Relaxed structures from a DFT study of these cases:
- RuO4 adsorbed on a full inhibitor layer of 3-hexyne (bound by hexyne → C6H9* + ½ H2; 3.2 per nm²) on bare Ru(0001)
- the reaction RuO4 → RuO3* + O* at a full inhibitor layer of 3-hexyne (bound by hexyne → C6H9* + ½ H2; 3.2 per nm²) on bare Ru(0001)
- RuO4 adsorbed on a full inhibitor layer of 3-hexyne (bound by hexyne → C6H9* + ½ H2; 3.2 per nm²), less one molecule per cell, on bare Ru(0001)
- the reaction RuO4 → RuO3* + O* at a full inhibitor layer of 3-hexyne (bound by hexyne → C6H9* + ½ H2; 3.2 per nm²), less one molecule per cell, on bare Ru(0001)

They can include metastable forms and reference structures, such as a clean host or a free molecule. Learned potentials proposed many of the starting structures, and made any amorphous part.

A slab (C24H36O4Ru101), relaxed in r2SCAN+rVV10 with the first 50 atoms held:
165
Lattice="13.485 0 0 -6.7425 11.6784 0 0 0 25" pbc="T T F"
Ru 0 1.557 6
Ru 2.697 1.557 6
Ru 5.394 1.557 6
Ru 8.091 1.557 6
Ru 10.788 1.557 6
Ru -1.349 3.893 6
Ru 1.348 3.893 6
Ru 4.045 3.893 6
Ru 6.742 3.893 6
Ru 9.439 3.893 6
Ru -2.697 6.229 6
Ru 0 6.229 6
Ru 2.697 6.229 6
Ru 5.394 6.229 6
Ru 8.091 6.229 6
Ru -4.046 8.564 6
Ru -1.349 8.564 6
Ru 1.348 8.564 6
Ru 4.045 8.564 6
Ru 6.742 8.564 6
Ru -5.394 10.9 6
Ru -2.697 10.9 6
Ru 0 10.9 6
Ru 2.697 10.9 6
Ru 5.394 10.9 6
Ru 1.348 0.779 8.126
Ru 4.045 0.779 8.126
Ru 6.742 0.779 8.126
Ru 9.439 0.779 8.126
Ru 12.136 0.779 8.126
Ru 0 3.114 8.126
Ru 2.697 3.114 8.126
Ru 5.394 3.114 8.126
Ru 8.091 3.114 8.126
Ru 10.788 3.114 8.126
Ru -1.349 5.45 8.126
Ru 1.348 5.45 8.126
Ru 4.045 5.45 8.126
Ru 6.742 5.45 8.126
Ru 9.439 5.45 8.126
Ru -2.697 7.786 8.126
Ru 0 7.786 8.126
Ru 2.697 7.786 8.126
Ru 5.394 7.786 8.126
Ru 8.091 7.786 8.126
Ru -4.046 10.121 8.126
Ru -1.349 10.121 8.126
Ru 1.348 10.121 8.126
Ru 4.045 10.121 8.126
Ru 6.742 10.121 8.126
Ru 2.697 1.553 10.25
Ru 10.794 1.57 10.235
Ru -1.347 3.861 10.244
Ru 1.347 3.891 10.249
Ru 4.05 3.885 10.22
Ru 6.759 3.896 10.229
Ru 9.441 3.898 10.236
Ru -2.73 6.251 10.228
Ru 0.024 6.258 10.229
Ru -4.045 8.559 10.238
Ru 1.352 8.563 10.242
Ru 4.037 8.555 10.234
Ru 6.731 8.58 10.21
Ru -2.7 10.887 10.245
Ru 2.692 10.91 10.242
Ru 5.398 10.89 10.224
Ru -0.015 1.579 10.256
Ru 5.396 1.559 10.251
Ru 8.099 1.573 10.252
Ru 2.715 6.207 10.252
Ru 5.388 6.222 10.26
Ru 8.109 6.249 10.269
Ru -1.344 8.565 10.271
Ru -5.386 10.896 10.273
Ru -0.005 10.899 10.253
Ru -1.333 5.46 12.176
Ru 12.059 0.745 12.346
Ru 1.343 0.786 12.301
Ru 6.781 0.757 12.295
Ru 9.404 0.818 12.299
Ru 2.719 3.081 12.347
Ru 5.506 3.082 12.347
Ru 8.064 3.091 12.29
Ru 1.307 5.421 12.306
Ru 9.46 5.383 12.347
Ru 6.775 5.46 12.286
Ru 2.679 7.72 12.344
Ru 5.439 7.77 12.283
Ru 8.07 7.764 12.346
Ru 6.735 10.1 12.276
Ru -1.327 10.205 12.293
Ru 4.089 0.843 12.357
Ru 4.068 5.455 12.377
Ru -0.003 7.791 12.434
Ru 1.316 10.146 12.37
Ru 4.091 10.098 12.36
Ru -4.027 10.186 12.382
Ru 10.765 3.142 12.499
Ru -2.626 7.807 12.517
Ru 0.092 3.081 12.556
C 4.117 3.797 13.774
C 2.71 9.279 13.787
C 4.166 2.376 13.918
O 10.664 4.671 13.921
O 0.033 4.756 13.86
O -1.315 7.075 13.943
C 1.464 8.62 13.933
C -0.906 1.779 14.001
C -3.747 8.8 13.953
C 11.209 1.853 14.066
C 9.025 7.612 14.089
H 1.039 0.943 14.242
C 0.439 1.896 14.39
C 4.182 5.019 14.525
C 3.835 9.795 14.501
C -3.676 10.061 14.583
H 4.923 7.929 14.669
H -2.69 10.494 14.742
H 7.832 5.126 14.784
H 5.176 5.241 14.912
H 6.309 0.923 14.976
H 9.51 0.939 15.021
H 2.088 5.239 15.034
Ru -1.388 5.451 15.006
H 3.679 10.746 15.002
H -0.979 9.238 15.14
C 4.775 8.868 15.228
C 10.328 1.632 15.267
C 4.359 1.813 15.317
H -5.699 10.08 15.32
H 3.842 0.857 15.414
C 3.073 5.467 15.441
H 6.819 6.448 15.394
C 8.922 6.897 15.401
H 0.607 7.345 15.439
C 0.981 8.369 15.351
H 5.753 9.33 15.372
H 9.826 2.589 15.461
H 1.901 2.977 15.538
C 7.767 5.923 15.537
H 6.374 2.582 15.571
H -3.612 6.38 15.603
H 3.125 6.544 15.603
C -4.708 10.433 15.617
C 5.835 1.636 15.662
C 0.899 2.571 15.655
H 0.254 10.378 15.706
C -0.102 9.348 15.781
H -4.762 11.513 15.759
H 0.231 3.385 15.935
H 3.907 2.499 16.042
H 1.84 8.453 16.026
H 8.853 7.664 16.183
H 4.384 8.59 16.217
H 11.697 0.291 16.297
H 3.159 4.985 16.425
C 11.091 1.177 16.506
H 0.912 1.848 16.478
H 7.762 5.454 16.524
H -4.464 9.994 16.592
H 5.948 1.26 16.682
O -1.369 5.371 16.677
H 11.763 1.967 16.847
H -0.405 9.153 16.813
H 10.405 0.939 17.321

A slab (C24H36O4Ru101), relaxed in r2SCAN+rVV10 with the first 50 atoms held:
165
Lattice="13.485 0 0 -6.7425 11.6784 0 0 0 25" pbc="T T F"
Ru 0 1.557 6
Ru 2.697 1.557 6
Ru 5.394 1.557 6
Ru 8.091 1.557 6
Ru 10.788 1.557 6
Ru -1.349 3.893 6
Ru 1.348 3.893 6
Ru 4.045 3.893 6
Ru 6.742 3.893 6
Ru 9.439 3.893 6
Ru -2.697 6.229 6
Ru 0 6.229 6
Ru 2.697 6.229 6
Ru 5.394 6.229 6
Ru 8.091 6.229 6
Ru -4.046 8.564 6
Ru -1.349 8.564 6
Ru 1.348 8.564 6
Ru 4.045 8.564 6
Ru 6.742 8.564 6
Ru -5.394 10.9 6
Ru -2.697 10.9 6
Ru 0 10.9 6
Ru 2.697 10.9 6
Ru 5.394 10.9 6
Ru 1.348 0.779 8.126
Ru 4.045 0.779 8.126
Ru 6.742 0.779 8.126
Ru 9.439 0.779 8.126
Ru 12.136 0.779 8.126
Ru 0 3.114 8.126
Ru 2.697 3.114 8.126
Ru 5.394 3.114 8.126
Ru 8.091 3.114 8.126
Ru 10.788 3.114 8.126
Ru -1.349 5.45 8.126
Ru 1.348 5.45 8.126
Ru 4.045 5.45 8.126
Ru 6.742 5.45 8.126
Ru 9.439 5.45 8.126
Ru -2.697 7.786 8.126
Ru 0 7.786 8.126
Ru 2.697 7.786 8.126
Ru 5.394 7.786 8.126
Ru 8.091 7.786 8.126
Ru -4.046 10.121 8.126
Ru -1.349 10.121 8.126
Ru 1.348 10.121 8.126
Ru 4.045 10.121 8.126
Ru 6.742 10.121 8.126
Ru 2.69 1.541 10.235
Ru 10.8 1.559 10.221
Ru -1.345 3.911 10.221
Ru 4.044 3.88 10.236
Ru 6.758 3.907 10.213
Ru 0.01 6.246 10.232
Ru 2.705 6.21 10.227
Ru -4.048 8.56 10.22
Ru 1.35 8.569 10.236
Ru 4.035 8.553 10.238
Ru 6.738 8.569 10.242
Ru -2.71 10.898 10.233
Ru -0.009 10.908 10.234
Ru 2.702 10.899 10.218
Ru 5.385 10.893 10.212
Ru -0.035 1.567 10.286
Ru 5.393 1.565 10.28
Ru 8.095 1.577 10.256
Ru 1.324 3.897 10.25
Ru 9.444 3.894 10.257
Ru -2.691 6.236 10.262
Ru 5.386 6.217 10.267
Ru 8.096 6.235 10.264
Ru -1.332 8.57 10.252
Ru -5.388 10.891 10.273
Ru 6.758 0.726 12.299
Ru 1.322 0.768 12.308
Ru 9.368 0.763 12.328
Ru 2.651 3.096 12.327
Ru -1.32 5.411 12.345
Ru 1.287 5.447 12.277
Ru 6.753 5.52 12.35
Ru 2.678 7.709 12.35
Ru 5.431 7.761 12.292
Ru 1.3 10.12 12.317
Ru 6.706 10.128 12.282
Ru -1.36 10.195 12.277
Ru 4.077 0.836 12.363
Ru 12.085 0.765 12.361
Ru 0.04 3.056 12.423
Ru 5.403 3.081 12.393
Ru 8.147 3.106 12.39
Ru 10.716 3.198 12.431
Ru 4.024 5.471 12.37
Ru -2.593 7.807 12.353
Ru -0.024 7.77 12.355
Ru 8.018 7.771 12.353
Ru -4.034 10.147 12.368
Ru 4.073 10.099 12.369
Ru 9.525 5.579 12.498
O 6.789 3.971 13.54
O -2.561 4.737 13.723
C 3.919 3.773 13.802
C -4.006 8.546 13.753
C 2.682 9.222 13.809
C 4.07 2.358 13.928
C 1.395 8.663 13.863
C -4.075 7.138 13.961
C -0.999 1.856 14.06
O 8.84 0.583 14.239
H 1.021 1.101 14.235
C 0.406 2.061 14.295
Ru 9.533 2.281 14.548
C 4.066 5.011 14.513
C -3.928 9.768 14.508
C 3.785 9.786 14.515
H 4.926 7.953 14.724
C 11.4 1.92 14.935
H 5.062 5.164 14.931
H 1.984 5.498 14.879
H -2.936 9.973 14.915
H 7.471 10.15 14.897
H 6.323 1.11 15.026
H -0.16 7.717 15.034
H 3.587 10.754 14.974
H -0.581 10.188 15.067
C 0.667 8.424 15.175
H 3.866 0.704 15.29
C 4.257 1.726 15.297
H 1.919 3.217 15.295
H 7.454 5.629 15.304
C 4.725 8.886 15.273
C 2.964 5.59 15.361
C 9.354 6.654 15.396
C -5.048 10.214 15.408
C 0.898 2.89 15.458
H 9.901 5.715 15.489
H 3.148 6.65 15.535
H 5.679 9.375 15.463
O 8.843 3.402 15.632
H 0.275 3.78 15.567
C 5.725 1.715 15.717
H 6.152 2.719 15.725
H 7.317 7.348 15.727
H -4.903 11.252 15.717
C 0.14 9.731 15.757
C 7.915 6.444 15.864
H 1.365 7.95 15.874
H 0.946 10.455 15.895
H 3.674 2.291 16.033
H -3.636 7.404 16.026
H 4.3 8.599 16.246
H 13.215 0.338 16.314
H 2.907 5.094 16.34
H -5.103 9.601 16.318
C 11.559 1.749 16.436
H 0.868 2.324 16.396
H 4.911 11.271 16.63
H 5.83 1.281 16.715
H -0.356 9.556 16.714
C 12.273 0.462 16.847
H -1.378 2.623 16.809
H 10.582 1.783 16.923
H 7.904 6.168 16.921
H 12.48 0.469 17.919
